Relaxed crystal structures

YCo2 (Fd-3m), relaxed in PBE:
{"group": "Fd-3m", "origin": 2, "cell": {"a": 7.179}, "sites": [["Y", "8b", 0.375, 0.375, 0.375], ["Co", "16c", 0, 0, 0]]}

YCo2 (P6/mmm), relaxed in r2SCAN:
{"group": "P6/mmm", "cell": {"a": 3.881, "c": 4.042}, "sites": [["Y", "1a", 0, 0, 0], ["Co", "2d", "1/3", "2/3", 0.5]]}

YCo4 (I4/mmm), relaxed in r2SCAN:
{"group": "I4/mmm", "cell": {"a": 3.949, "c": 9.491}, "sites": [["Y", "2a", 0, 0, 0], ["Co", "4d", 0, 0.5, 0.25], ["Co", "4e", 0, 0, 0.3761]]}

YCo3 (Cmcm), relaxed in r2SCAN:
{"group": "Cmcm", "cell": {"a": 5.278, "b": 11.896, "c": 3.985}, "sites": [["Y", "4c", 0, 0.2082, 0.25], ["Co", "4c", 0, 0.587, 0.25], ["Co", "8g", 0.2141, 0.94, 0.25]]}

YCo5 (P-3m1), relaxed in r2SCAN:
{"group": "P-3m1", "cell": {"a": 3.923, "c": 6.524}, "sites": [["Y", "1a", 0, 0, 0], ["Co", "1b", 0, 0, 0.5], ["Co", "2d", "1/3", "2/3", 0.2998], ["Co", "2d", "1/3", "2/3", 0.6597]]}

YCo2 (I41/amd), relaxed in r2SCAN:
{"group": "I4_1/amd", "origin": 1, "cell": {"a": 3.988, "c": 13.121}, "sites": [["Y", "4a", 0, 0, 0], ["Co", "8e", 0, 0, 0.416]]}

YCo3 (Cmcm), relaxed in r2SCAN:
{"group": "Cmcm", "cell": {"a": 4.035, "b": 16.038, "c": 3.903}, "sites": [["Y", "4c", 0, 0.1022, 0.25], ["Co", "4c", 0, 0.324, 0.25], ["Co", "4c", 0, 0.4654, 0.25], ["Co", "4c", 0, 0.7502, 0.25]]}

YCo5 (Cmmm), relaxed in r2SCAN:
{"group": "Cmmm", "cell": {"a": 5.065, "b": 8.477, "c": 3.875}, "sites": [["Y", "2a", 0, 0, 0], ["Co", "4i", 0, 0.3272, 0], ["Co", "2c", 0.5, 0, 0.5], ["Co", "4f", 0.25, 0.25, 0.5]]}

YCo5 (P6/mmm), relaxed in PBE:
{"group": "P6/mmm", "cell": {"a": 4.92, "c": 3.949}, "sites": [["Y", "1a", 0, 0, 0], ["Co", "2c", "1/3", "2/3", 0], ["Co", "3g", 0.5, 0, 0.5]]}
